Relaxed surfaces of Tl3AsTe3 (P213)

Miller indices refer to the conventional cell with roughly a = 9.8 Å. A slab's termination, or an adsorbate's site, needn't be the most stable one. Unless it was free, the lattice is the bulk crystal's, which may come from another functional.

A (100) slab (8 As, 24 Te and 24 Tl atoms), relaxed in r2SCAN+rVV10:
56
Lattice="9.7752 0 0 0 9.7752 0 0 0 35.0302" pbc="T T F"
Tl 9.38 6.679 7.908
Te 2.522 5.475 8.311
Tl 5.811 5.929 8.667
Te 5.239 2.825 9.044
As 7.641 2.136 9.747
Tl 1.578 2.798 9.871
Te 1.089 8.912 9.898
Te 8.61 4.524 10.409
As 2.084 6.587 10.64
Tl 7.844 7.989 10.836
Te 4.532 7.242 11.434
Tl 3.958 0.726 11.475
Te 7.237 1.06 12.141
Tl 5.471 4.156 12.188
Tl 0.62 0.475 13.018
Te 2.25 3.841 13.05
Te 9.19 7.217 13.648
Tl 8.769 3.938 13.667
Tl 3.081 6.76 14.382
As 6.85 7.813 14.727
Te 3.936 0.486 14.862
As 2.913 2.845 15.412
Te 5.91 5.442 15.365
Tl 6.792 1.898 15.704
Te 0.549 2.243 16.402
Tl 1.041 8.749 16.435
Tl 9.275 5.407 17.007
Te 7.569 8.776 17.076
Te 2.681 5.887 17.954
Tl 4.388 9.255 18.023
Te 5.436 2.645 18.628
Tl 5.929 5.914 18.595
Tl 1.904 2.99 19.327
As 7.8 2.042 19.618
Te 1.022 9.221 19.665
Te 8.823 4.401 20.168
As 1.962 6.85 20.304
Tl 7.969 7.903 20.648
Tl 3.881 0.95 21.363
Te 4.302 7.446 21.382
Te 7.138 1.047 21.98
Tl 5.508 4.413 22.013
Tl 0.584 0.732 22.842
Te 2.35 3.828 22.889
Tl 8.845 4.162 23.555
Te 9.42 7.42 23.597
Tl 2.957 6.674 24.195
As 6.972 8.076 24.39
Te 3.722 0.364 24.621
Te 5.977 5.751 25.132
Tl 6.465 2.09 25.159
As 2.754 2.752 25.283
Te 0.351 2.062 25.986
Tl 0.923 8.733 26.363
Te 7.41 9.187 26.719
Tl 4.492 7.984 27.122

A (100) slab (8 As, 24 Te and 24 Tl atoms), relaxed in r2SCAN+rVV10:
56
Lattice="9.7752 0 0 0 9.7752 0 0 0 32.9417" pbc="T T F"
Te 2.441 5.8 7.231
Tl 4.067 8.831 7.472
Tl 5.791 5.618 7.556
Te 5.162 2.535 8.013
As 7.617 1.967 8.748
Tl 1.633 3.004 8.696
Te 1.242 9.214 9.004
Te 8.522 4.377 9.29
Tl 8.005 7.905 9.544
As 2.093 6.766 9.599
Te 4.617 7.278 10.391
Tl 3.936 0.841 10.755
Te 7.245 0.873 11.129
Tl 5.511 4.119 11.134
Te 2.265 3.784 12.003
Tl 0.582 0.453 12.147
Tl 8.79 3.845 12.516
Te 9.198 7.118 12.494
Tl 3.089 6.725 13.341
As 6.891 7.76 13.614
Te 3.929 0.44 14.001
Te 5.941 5.396 14.294
As 2.906 2.829 14.414
Tl 6.835 1.857 14.62
Te 0.564 2.234 15.419
Tl 1.041 8.717 15.429
Tl 9.32 5.403 15.805
Te 7.589 8.724 15.978
Te 2.701 5.938 16.964
Tl 4.432 9.26 17.137
Te 5.452 2.653 17.523
Tl 5.929 5.945 17.512
Tl 1.948 3.031 18.322
As 7.793 2.059 18.527
Te 1.053 9.267 18.648
Te 8.817 4.447 18.94
As 2.004 6.903 19.328
Tl 7.977 7.938 19.6
Tl 3.902 1.043 20.426
Te 4.311 7.545 20.447
Tl 5.47 4.434 20.795
Te 7.152 1.104 20.939
Tl 0.623 0.769 21.808
Te 2.357 4.015 21.813
Tl 8.823 4.046 22.186
Te 9.505 7.385 22.551
As 6.98 7.897 23.342
Tl 3.118 6.758 23.397
Te 3.635 0.511 23.652
Te 6.13 5.448 23.938
Tl 6.521 1.883 24.246
As 2.729 2.921 24.194
Te 0.274 2.352 24.929
Tl 0.904 9.045 25.386
Tl 8.954 5.832 25.47
Te 7.329 8.863 25.711

A (111) slab (8 As, 24 Te and 24 Tl atoms), relaxed in r2SCAN+rVV10 with the first 20 atoms held:
56
Lattice="13.8242 0 0 6.9121 11.9721 0 0 0 24.5173" pbc="T T F"
Tl 13.061 3.55 10.285
Tl 18.044 9.536 10.285
Tl 10.368 10.858 10.285
Te 10.745 0.763 11.212
Te 2.2 2.285 11.212
Te 7.791 8.924 11.212
Tl 6.912 3.991 11.532
Tl 16.461 5.513 11.674
Tl 10.368 6.932 11.674
Tl 14.643 11.499 11.674
Tl 4.865 1.182 12.844
Tl 10.368 3.622 12.844
Tl 5.503 7.168 12.844
Tl 0 0 13.011
Te 13.447 5.49 12.993
Te 16.17 8.9 12.993
Te 11.855 9.554 12.993
Te 8.022 1.9 14.427
Te 4.546 4.075 14.427
Te 8.168 5.997 14.427
Tl 11.847 5.207 7.139
Tl 17.215 7.656 7.139
Tl 12.41 11.081 7.139
Te 2.497 0.537 7.462
Te 12.111 1.894 7.462
Tl 6.912 3.991 7.481
Te 6.129 9.541 7.462
Te 14.796 5.815 8.754
Te 11.462 8.223 8.754
Te 15.215 9.907 8.754
As 9.943 1.722 8.859
As 3.432 2.5 8.859
As 7.361 7.75 8.859
Tl 0 0 9.441
Te 5.874 1.581 9.423
Te 9.518 4.296 9.423
Te 5.345 6.095 9.423
As 13.824 7.981 9.883
As 14.43 3.583 14.559
As 9.712 9.656 14.559
As 17.331 10.705 14.559
Te 2.56 0.302 15.064
Te 12.283 2.066 15.064
Tl 13.824 7.981 15.142
Te 5.894 9.604 15.064
As 6.912 3.991 15.57
Tl 11.394 5.482 15.774
Tl 17.204 7.127 15.774
Tl 12.875 11.335 15.774
Te 14.802 4.803 16.818
Te 10.582 8.724 16.818
Te 16.088 10.418 16.818
Tl 0 0 17.047
Tl 9.669 1.664 17.13
Tl 3.519 2.767 17.13
Tl 7.549 7.541 17.13

A (110) slab (8 As, 24 Te and 24 Tl atoms), relaxed in r2SCAN+rVV10:
56
Lattice="9.7752 0 0 0 13.8242 0 0 0 29.4994" pbc="T T F"
Te 3.036 0.641 7.321
Tl 0.994 3.165 7.962
Te 3.601 5.185 8.277
Tl 5.371 10.282 8.946
Te 2.356 9.023 9.031
Tl 8.9 8.795 9.379
As 2.195 13.247 9.42
Tl 4.478 2.308 9.646
Tl 6.484 6.052 9.671
As 2.713 6.706 10.202
Tl 7.766 0.238 10.354
Te 0.219 5.825 10.459
Te 1.281 1.522 10.776
Te 4.404 12.688 10.841
Te 9.143 11.308 11.578
Te 5.96 8.71 11.762
Tl 2.87 10.092 12.064
Te 5.388 4.618 12.301
As 7.785 3.549 12.483
As 6.849 10.967 12.842
Tl 1.765 4.257 12.979
Tl 4.002 1.417 13.054
Tl 9.285 7.679 13.089
Te 7.27 1.123 13.419
Tl 0.606 13.715 13.623
Te 2.638 7.145 14.258
Tl 5.907 6.932 14.541
Te 8.752 4.769 14.606
Te 3.864 12.512 14.893
Tl 1.02 10.348 14.958
Te 7.526 10.135 15.241
Tl 5.494 3.565 15.876
Te 2.382 2.333 16.081
Tl 8.89 2.04 16.445
Tl 4.398 9.601 16.411
Tl 6.653 13.023 16.52
As 1.962 6.313 16.657
As 2.898 13.731 17.016
Te 0.5 12.663 17.198
Tl 7.758 7.188 17.435
Te 1.073 8.57 17.737
Te 4.255 5.973 17.921
Te 6.168 1.934 18.723
Te 9.291 4.592 18.658
Te 5.106 11.455 19.04
Tl 2.878 3.218 19.146
As 7.601 10.574 19.297
Tl 1.596 11.228 19.828
Tl 9.366 1.148 19.854
As 7.082 4.034 20.079
Tl 4.013 8.485 20.12
Te 7.243 8.257 20.469
Tl 0.483 6.998 20.553
Te 8.488 12.096 21.222
Tl 5.882 0.292 21.537
Te 7.924 2.815 22.178

A (221) slab (16 As, 48 Te and 48 Tl atoms), relaxed in r2SCAN+rVV10 with the first 64 atoms held:
112
Lattice="13.8242 0 0 6.9121 20.7362 0 0 0 30.2651" pbc="T T F"
Te 5.822 13.544 11.306
Tl 4.865 4.821 11.487
Tl 13.061 15.619 11.64
Te 8.168 9.885 11.701
Tl 13.824 11.99 11.851
Tl 13.824 3.729 11.97
Tl 10.368 19.251 12.055
Te 4.546 8.035 12.224
Tl 16.461 17.886 12.441
As 14.447 7.649 12.487
Te 4.943 1.397 12.611
Tl 6.912 16.383 12.719
Te 9.258 0.768 12.789
Te 8.022 5.943 12.816
Tl 17.28 11.132 12.909
Te 16.025 14.654 12.876
Tl 19.327 19.797 13.117
Te 12.337 6.32 13.349
Tl 11.132 9.859 13.269
Te 10.745 13.19 13.29
As 6.912 8.272 13.369
Te 13.447 18.223 13.717
As 10.368 2.927 13.823
Te 2.578 4.503 13.863
As 2.833 1.889 14.116
Tl 7.731 12.126 14.07
Tl 10.368 16.385 14.082
Te 14.703 9.523 14.327
Te 12.734 2.024 14.564
Tl 4.865 14.037 14.746
Tl 6.148 4.099 14.898
Te 8.168 19.102 14.959
Tl 6.912 0.47 15.109
Tl 13.824 12.945 15.229
Tl 3.456 7.731 15.313
Te 18.371 17.252 15.482
Tl 9.549 6.366 15.699
As 14.447 16.865 15.746
Te 4.943 10.613 15.869
Tl 13.824 4.863 15.978
Te 9.258 9.984 16.047
Te 9.112 3.134 16.134
Te 8.022 15.159 16.074
Tl 17.28 20.348 16.167
Tl 12.415 8.277 16.375
Te 3.833 1.67 16.548
Tl 11.132 19.075 16.527
Te 12.337 15.536 16.608
As 6.912 17.488 16.627
Te 6.535 6.703 16.975
As 10.368 12.143 17.081
Te 16.402 13.719 17.122
Tl 0.819 0.606 17.329
Tl 3.456 4.865 17.34
As 16.657 11.105 17.375
Te 14.703 18.739 17.586
Te 12.734 11.24 17.823
Tl 11.777 2.517 18.004
Te 15.08 7.581 18.217
Tl 6.148 13.315 18.156
Tl 6.912 9.686 18.368
Tl 6.912 1.425 18.487
Tl 17.28 16.947 18.572
Te 11.459 5.731 18.741
Te 12.994 0.203 7.541
Tl 17.338 18.835 7.591
Tl 11.855 16.4 8.209
Te 8.486 0.553 8.624
Tl 6.863 15.367 8.821
Te 11.564 19.72 9.049
As 7.367 19.428 9.169
Te 12.106 13.234 9.394
Te 14.838 17.356 9.55
Te 16.255 11.999 9.727
Tl 3.397 1.823 9.753
Tl 5.386 10.532 9.816
Tl 11.465 1.432 10.026
Te 19.22 17.955 10.178
As 13.931 19.74 10.18
As 17.205 14.267 10.528
Te 13.334 8.986 10.559
Te 9.492 16.086 10.617
Tl 10.47 7.36 10.73
As 9.931 13.455 10.766
Tl 7.659 2.715 10.874
Te 0.918 0.342 11.207
Tl 9.737 15.562 18.757
As 7.505 5.264 18.985
Tl 13.855 14.033 19.078
Te 14.96 3.627 19.208
Tl 10.28 8.989 19.227
Te 9.329 19.02 19.257
Te 18.835 20.01 19.296
Te 9.123 12.358 19.367
Tl 4.46 7.482 19.677
As 13.84 5.922 19.839
Te 3.749 10.849 19.8
Tl 12.407 17.662 19.768
Te 5.34 3.956 19.854
As 3.367 0.557 20.242
Te 9.377 2.322 20.328
Tl 14.522 9.85 20.377
Te 7.888 7.036 20.832
As 16.807 20.476 20.944
Te 12.63 20.563 21.132
Tl 12.779 1.971 21.467
Tl 10.445 5.116 21.695
Tl 6.822 18.944 21.833
Tl 2.65 3.974 21.956
Te 1.931 0.816 22.416
Tl 6.881 2.606 22.363
Te 18.049 20.542 23.177

A (211) slab (12 As, 36 Te and 36 Tl atoms), relaxed in r2SCAN+rVV10 with the first 38 atoms held:
84
Lattice="13.8242 0 0 0 16.9311 0 0 0 28.6919" pbc="T T F"
Te 4.943 10.09 11.408
Te 1.256 6.259 11.575
As 0 3.978 12.006
Tl 0 12.364 12.232
Tl 6.912 16.619 12.168
Tl 4.865 13.534 12.468
Tl 2.637 1.077 12.809
Tl 4.22 5.332 12.841
Tl 6.912 7.89 12.913
As 2.833 9.622 12.922
Tl 10.368 2.414 13.281
Tl 10.368 6.579 13.281
As 10.368 10.64 13.281
Tl 10.368 15.835 13.281
Te 12.734 9.474 13.366
Te 7.791 4.446 13.511
Te 13.447 0.615 14.045
Te 2.578 11.903 14.224
Te 8.022 13.683 14.2
Tl 5.503 2.247 14.463
Tl 0.819 6.72 14.804
Te 3.833 8.039 14.781
Tl 6.148 10.976 14.836
Te 12.337 13.683 14.854
As 0.623 15.266 14.917
Te 4.546 15.734 14.925
Te 2.346 3.83 15.181
Te 9.112 9.474 15.288
Te 11.855 4.446 15.399
Te 8.168 0.615 15.566
As 6.912 15.266 15.996
Tl 6.912 6.72 16.223
Tl 0 10.976 16.159
Tl 11.777 7.89 16.459
Tl 9.549 12.364 16.799
Tl 11.132 16.619 16.831
Tl 0 2.247 16.904
As 9.745 3.978 16.912
Te 2.452 0.01 7.757
Te 12.319 15.782 7.791
Tl 6.932 0.995 8.293
Tl 11.996 2.139 8.344
Tl 1.292 14.099 8.422
As 10.01 15.314 8.882
Tl 3.359 4.542 9.276
Te 5.812 15.158 9.477
Tl 11.842 11.004 9.751
As 3.681 16.625 9.966
Te 9.63 0.637 10.216
Te 0.952 2.303 10.181
Te 6.139 6.357 10.228
Tl 12.382 7.607 10.454
Te 5.449 2.441 10.838
Tl 7.559 12.278 10.753
As 7.437 4.209 10.878
Te 10.551 13.636 10.891
Tl 13.019 16.407 10.908
Te 11.452 4.491 10.968
Te 9.342 9.437 11.176
Te 2.126 14.988 11.471
Tl 3.514 13.565 17.107
Tl 3.44 1.262 17.226
As 3.547 5.013 17.245
Te 5.923 3.784 17.338
Tl 3.49 10.122 17.356
Te 0.965 15.765 17.477
Te 9.472 6.262 18.225
Te 1.012 8.075 18.28
Te 6.713 11.63 18.382
Tl 12.426 13.661 18.411
Tl 7.542 1.166 18.645
Tl 12.984 5.177 18.649
Te 10.608 2.366 18.767
Te 5.177 7.76 18.797
As 7.441 9.142 18.814
Te 11.401 10.204 18.776
Te 2.312 4.011 19.296
Te 1.151 12.083 19.269
As 13.777 9.878 19.912
Tl 6.929 5.371 20.085
Tl 9.152 11.866 20.613
Tl 2.656 6.933 20.776
Tl 10.946 7.727 20.766
Te 8.069 8.964 21.336

A (210) slab (12 As, 36 Te and 36 Tl atoms), relaxed in r2SCAN+rVV10 with the first 44 atoms held:
84
Lattice="9.7752 0 0 0 21.8579 0 0 0 29.5789" pbc="T T F"
Te 2.608 10.942 11.572
As 6.891 14.799 11.708
Tl 5.884 10.483 11.754
Te 2.28 5.642 11.901
Tl 5.428 6.799 11.879
Te 0.504 1.948 11.993
As 2.884 3.082 12.102
Tl 8.779 5.221 12.158
Tl 3.891 18.823 13.049
As 7.772 20.962 13.105
Te 5.392 0.238 13.214
Tl 0.54 17.245 13.328
Te 7.168 18.401 13.306
As 2.003 9.245 13.499
Tl 0.996 13.56 13.453
Te 7.495 13.102 13.636
Tl 1.865 21.542 13.956
Te 3.85 15.673 14.074
Te 5.925 4.451 14.221
Te 4.383 8.652 14.472
Tl 7.911 9.577 14.474
Tl 4.348 12.39 14.548
Tl 9.235 2.91 15.031
Tl 3.023 5.723 15.105
Te 9.271 6.649 15.107
Te 1.038 10.85 15.358
Te 8.737 21.486 15.505
Tl 6.752 15.616 15.623
Te 2.608 2.199 15.943
Tl 5.884 1.74 16.126
As 6.891 6.056 16.079
Te 2.28 18.757 16.273
Tl 5.428 19.914 16.251
Te 0.504 15.063 16.365
As 2.884 16.196 16.474
Tl 8.779 18.336 16.53
Tl 3.891 10.08 17.421
As 7.772 12.219 17.477
Te 5.392 13.353 17.586
Tl 0.54 8.502 17.7
Te 7.168 9.658 17.678
Tl 0.996 4.817 17.824
As 2.003 0.502 17.871
Te 7.495 4.359 18.007
Te 2.873 19.935 7.371
Tl 4.009 5.725 8.588
Tl 1.032 0.256 8.751
As 7.616 7.73 8.851
Te 5.226 8.753 9.034
Te 7.08 5.168 9.107
As 2.149 18.168 9.114
Tl 0.769 3.925 9.345
Te 3.762 2.346 9.738
Tl 1.793 8.391 9.696
Te 5.958 13.196 9.881
Tl 4.551 20.71 9.991
Tl 7.9 18.378 10.122
Te 4.44 17.332 10.16
Tl 8.98 11.984 10.735
Tl 3.081 14.522 10.747
Te 9.261 15.471 10.722
Te 1.214 19.82 10.992
Te 8.735 8.379 11.186
Tl 6.71 2.515 11.378
Tl 1.823 12.786 18.201
Te 3.847 6.922 18.392
Te 6.102 17.338 18.587
Tl 7.969 0.778 18.832
Tl 4.092 3.317 18.844
Te 4.373 21.688 18.857
Te 9.328 19.827 19.419
Tl 3.012 18.78 19.457
Tl 9.439 16.448 19.588
Te 1.07 2.104 19.698
Te 8.649 12.954 19.841
Tl 6.68 6.91 19.883
Tl 5.656 11.375 20.234
Te 0.338 6.548 20.545
Te 2.192 10.133 20.471
As 7.036 18.991 20.464
As 2.729 7.571 20.727
Tl 5.919 15.045 20.828
Tl 8.896 9.575 20.991
Te 7.76 17.223 22.208

A (201) slab (12 As, 36 Te and 36 Tl atoms), relaxed in r2SCAN+rVV10 with the first 30 atoms held:
84
Lattice="9.7752 0 0 0 21.8579 0 0 0 27.1206" pbc="T T F"
As 6.891 1.684 11.177
As 2.003 11.431 11.572
Tl 5.428 8.502 11.743
Te 1.038 13.83 12.095
Tl 7.911 12.281 12.152
Tl 9.235 20.397 12.226
Te 5.392 17.169 12.376
Te 3.85 3.803 12.546
Te 2.28 7.589 12.454
Te 4.383 11.54 12.705
Tl 8.779 7.407 12.913
As 7.772 16.196 12.969
Tl 0.996 1.74 13.317
Tl 1.865 17.17 13.301
Te 2.608 20.375 13.383
Te 7.495 1.483 13.738
Tl 6.752 4.687 13.819
Tl 5.884 20.118 13.804
As 2.884 5.662 14.152
Tl 3.891 14.451 14.208
Te 9.271 10.318 14.415
Te 8.737 18.055 14.574
Te 0.504 4.689 14.745
Te 7.168 14.268 14.666
Tl 4.348 1.461 14.895
Te 5.925 8.028 15.025
Tl 3.023 9.577 14.969
Tl 0.54 13.356 15.378
As 6.891 10.427 15.549
As 2.003 20.174 15.943
Tl 5.283 21.493 7.534
Te 1.044 4.961 7.717
As 1.805 2.543 7.82
Tl 7.807 3.613 7.817
Tl 8.913 11.751 7.952
Te 5.224 8.354 8.121
Te 4.322 2.672 8.256
Te 3.719 16.891 8.269
Te 2.304 20.712 8.288
Tl 8.795 20.278 8.469
As 7.603 7.525 8.651
Te 2.367 11.653 8.992
Tl 0.796 14.946 8.974
Tl 1.754 8.367 9.159
Te 7.383 14.278 9.41
Tl 6.715 17.395 9.357
Tl 5.622 11.32 9.514
Tl 3.925 5.639 9.686
Te 9.268 1.516 9.915
As 2.849 18.708 9.889
Te 7.152 5.522 10.345
Te 8.604 9.412 10.261
Te 0.346 17.881 10.363
Tl 4.349 14.575 10.519
Tl 3.156 0.787 10.742
Te 6.107 21.062 10.659
Tl 0.536 4.553 10.967
Tl 5.424 17.305 16.153
Tl 8.044 21.071 16.378
Te 1.22 0.796 16.461
Tl 9.237 7.283 16.602
Te 5.234 3.977 16.758
Te 2.265 16.336 16.775
Te 3.716 12.446 16.86
As 7.736 3.15 17.231
Te 4.381 20.342 17.205
Tl 8.813 16.219 17.434
Tl 0.734 10.538 17.606
Te 2.495 7.58 17.711
Tl 1.827 4.463 17.763
Tl 6.642 13.491 17.962
Tl 5.684 6.912 18.146
Te 7.255 10.205 18.129
As 2.715 14.333 18.47
Tl 3.907 1.58 18.652
Te 7.192 1.146 18.833
Te 8.607 4.967 18.851
Te 9.21 19.186 18.864
Te 0.336 13.504 19
Tl 4.026 10.107 19.168
Tl 2.919 18.245 19.304
As 6.692 19.315 19.301
Te 5.932 16.897 19.404
Tl 0.395 0.364 19.586

A (310) slab (16 As, 48 Te and 48 Tl atoms), relaxed in r2SCAN+rVV10 with the first 59 atoms held:
112
Lattice="9.7752 0 0 0 30.9118 0 0 0 29.6274" pbc="T T F"
Te 1.038 5.405 11.449
As 6.891 0.557 11.485
Tl 1.865 16.188 11.573
Tl 6.752 10.087 12.386
Te 5.925 20.87 12.51
As 2.003 25.718 12.474
Te 0.504 9.433 13.042
Tl 0.996 29.996 13.038
Te 8.737 15.914 13.098
Tl 9.235 19.23 13.094
Te 7.495 29.516 13.154
As 2.884 10.54 13.31
Tl 0.54 2.75 13.435
Tl 3.891 4.351 13.382
Te 4.383 24.993 13.352
Te 2.28 13.104 13.473
Tl 7.911 25.909 13.485
Te 7.168 3.898 13.577
Tl 5.428 14.252 13.615
Tl 3.023 22.005 13.565
As 7.772 6.461 13.74
Tl 8.779 12.65 13.668
Te 9.271 22.92 13.698
Te 2.608 18.397 13.896
Te 3.85 1.088 13.952
Te 5.392 7.568 14.009
Tl 5.884 17.917 14.012
Tl 4.348 28.683 13.956
Te 1.038 27.044 14.54
As 6.891 22.196 14.577
Tl 1.865 6.915 14.664
Tl 6.752 0.813 15.477
Te 5.925 11.596 15.601
As 2.003 16.444 15.565
Te 0.504 0.16 16.133
Tl 0.996 20.723 16.129
Te 8.737 6.64 16.19
Tl 9.235 9.957 16.185
Te 7.495 20.243 16.245
As 2.884 1.267 16.401
Te 4.383 15.719 16.443
Tl 0.54 24.388 16.526
Tl 3.891 25.99 16.474
Te 2.28 3.83 16.564
Tl 7.911 16.635 16.576
Tl 5.428 4.978 16.706
Tl 3.023 12.731 16.656
Te 7.168 25.536 16.668
Tl 8.779 3.377 16.759
Te 9.271 13.647 16.789
As 7.772 28.099 16.832
Te 2.608 9.123 16.987
Tl 4.348 19.41 17.048
Te 3.85 22.726 17.043
Tl 5.884 8.643 17.104
Te 5.392 29.206 17.1
Te 1.038 17.77 17.632
As 6.891 12.922 17.668
Tl 1.865 28.553 17.755
Tl 4.063 22.831 7.105
Tl 0.902 21.058 7.614
Te 7.138 22.329 7.624
As 7.628 24.911 7.667
Te 3.882 19.503 7.868
Te 5.226 25.879 7.956
Te 3.273 6.477 8.259
Tl 1.771 25.379 8.469
As 2.298 4.353 9.361
Te 5.912 30.191 9.442
Tl 6.693 19.28 9.524
Tl 1.116 8.199 9.79
Te 0.542 18.81 9.971
Te 8.751 25.29 10.065
Tl 8.924 28.748 10.105
As 2.937 19.904 10.23
Te 2.368 22.56 10.249
Tl 4.037 13.579 10.274
Te 4.507 3.349 10.398
Tl 7.989 4.178 10.375
Tl 3.092 0.463 10.522
Tl 5.469 6.543 10.536
Te 7.156 13.121 10.512
Tl 5.596 23.639 10.504
Te 9.299 1.271 10.625
Tl 8.827 22.03 10.625
Tl 0.775 11.804 10.722
As 7.676 15.679 10.684
Te 2.49 27.64 10.754
Te 3.802 10.175 10.871
Tl 5.717 27.253 10.855
Te 5.275 16.697 10.996
Tl 6.735 22.568 18.469
As 1.898 7.094 18.606
Te 6.076 2.083 18.66
Te 0.323 22.045 19.092
Tl 0.822 11.463 19.231
Te 7.495 10.936 19.252
Te 8.636 28.485 19.285
As 2.707 23.021 19.443
Tl 5.659 26.859 19.434
Tl 9.371 1.046 19.494
Te 2.203 25.596 19.548
Te 4.257 6.308 19.551
Tl 7.842 7.231 19.601
Tl 2.932 3.312 19.706
Te 9.298 4.423 19.851
Tl 3.966 9.56 20.025
Tl 8.906 24.998 19.956
Te 0.937 8.394 20.637
Tl 5.874 30.412 20.555
As 7.004 3.446 20.758
Te 7.722 1.449 22.231
